Relaxed crystal structures

Ag2CdSiSe4 (I-42m), relaxed in r2SCAN:
{"group": "I-42m", "cell": {"a": 5.828, "c": 12.101}, "sites": [["Ag", "4d", 0, 0.5, 0.25], ["Cd", "2a", 0, 0, 0], ["Si", "2b", 0, 0, 0.5], ["Se", "8i", 0.2212, 0.2212, 0.3852]]}

Mg2AgAlPo4 (I-42m), relaxed in r2SCAN:
{"group": "I-42m", "cell": {"a": 6.641, "c": 12.828}, "sites": [["Ag", "2a", 0, 0, 0], ["Mg", "4d", 0, 0.5, 0.25], ["Al", "2b", 0, 0, 0.5], ["Po", "8i", 0.261, 0.261, 0.121]]}
